Relaxed crystal structures

Cs3In6Cl (Pm-3m), relaxed in r2SCAN:
{"group": "Pm-3m", "cell": {"a": 7.264}, "sites": [["Cl", "1b", 0.5, 0.5, 0.5], ["Cs", "3c", 0, 0.5, 0.5], ["In", "6e", 0.2929, 0, 0]]}

Cs3Sb (Pm-3m), relaxed in r2SCAN:
{"group": "Pm-3m", "cell": {"a": 5.869}, "sites": [["Sb", "1a", 0, 0, 0], ["Cs", "3c", 0, 0.5, 0.5]]}

Cs4AuCl3 (Pm-3m), relaxed in r2SCAN:
{"group": "Pm-3m", "cell": {"a": 7.065}, "sites": [["Au", "1a", 0, 0, 0], ["Cl", "3c", 0, 0.5, 0.5], ["Cs", "1b", 0.5, 0.5, 0.5], ["Cs", "3d", 0.5, 0, 0]]}

Cs3AgF4 (Pm-3m), relaxed in r2SCAN:
{"group": "Pm-3m", "cell": {"a": 5.794}, "sites": [["Ag", "1a", 0, 0, 0], ["Cs", "3c", 0, 0.5, 0.5], ["F", "1b", 0.5, 0.5, 0.5], ["F", "3d", 0.5, 0, 0]]}

Cs3AuF4 (Pm-3m), relaxed in r2SCAN:
{"group": "Pm-3m", "cell": {"a": 5.786}, "sites": [["Au", "1a", 0, 0, 0], ["Cs", "3c", 0, 0.5, 0.5], ["F", "1b", 0.5, 0.5, 0.5], ["F", "3d", 0.5, 0, 0]]}
